Relaxed crystal structures

Cd2B2O5 (P-1), relaxed in PBE:
{"group": "P-1", "cell": {"a": 3.517, "b": 6.463, "c": 10.057, "alpha": 105.92, "beta": 91.6, "gamma": 91.14}, "sites": [["Cd", "2i", 0.2288, 0.3477, 0.0931], ["Cd", "2i", 0.2478, 0.7769, 0.6251], ["B", "2i", 0.3291, 0.8744, 0.18], ["B", "2i", 0.3266, 0.3271, 0.6558], ["O", "2i", 0.2129, 0.0802, 0.1974], ["O", "2i", 0.2609, 0.2892, 0.5168], ["O", "2i", 0.268, 0.7047, 0.0638], ["O", "2i", 0.2747, 0.5251, 0.7474], ["O", "2i", 0.4631, 0.1535, 0.7026]]}

Ba3BiBO3 (P63/mmc), relaxed in PBE:
{"group": "P6_3/mmc", "cell": {"a": 5.639, "c": 14.904}, "sites": [["Ba", "2b", 0, 0, 0.25], ["Ba", "4f", "1/3", "2/3", 0.6116], ["Bi", "2a", 0, 0, 0], ["B", "2c", "1/3", "2/3", 0.25], ["O", "6h", 0.4768, 0.9536, 0.25]]}

Sr3BiBO3 (P63/mmc), relaxed in PBE:
{"group": "P6_3/mmc", "cell": {"a": 5.402, "c": 13.936}, "sites": [["Sr", "2b", 0, 0, 0.25], ["Sr", "4f", "1/3", "2/3", 0.6131], ["Bi", "2a", 0, 0, 0], ["B", "2c", "1/3", "2/3", 0.25], ["O", "6h", 0.4824, 0.9648, 0.25]]}

Ca3BiBO3 (P63/mmc), relaxed in PBE:
{"group": "P6_3/mmc", "cell": {"a": 5.193, "c": 13.037}, "sites": [["Ca", "2b", 0, 0, 0.25], ["Ca", "4f", "1/3", "2/3", 0.6156], ["Bi", "2a", 0, 0, 0], ["B", "2c", "1/3", "2/3", 0.25], ["O", "6h", 0.4873, 0.9746, 0.25]]}
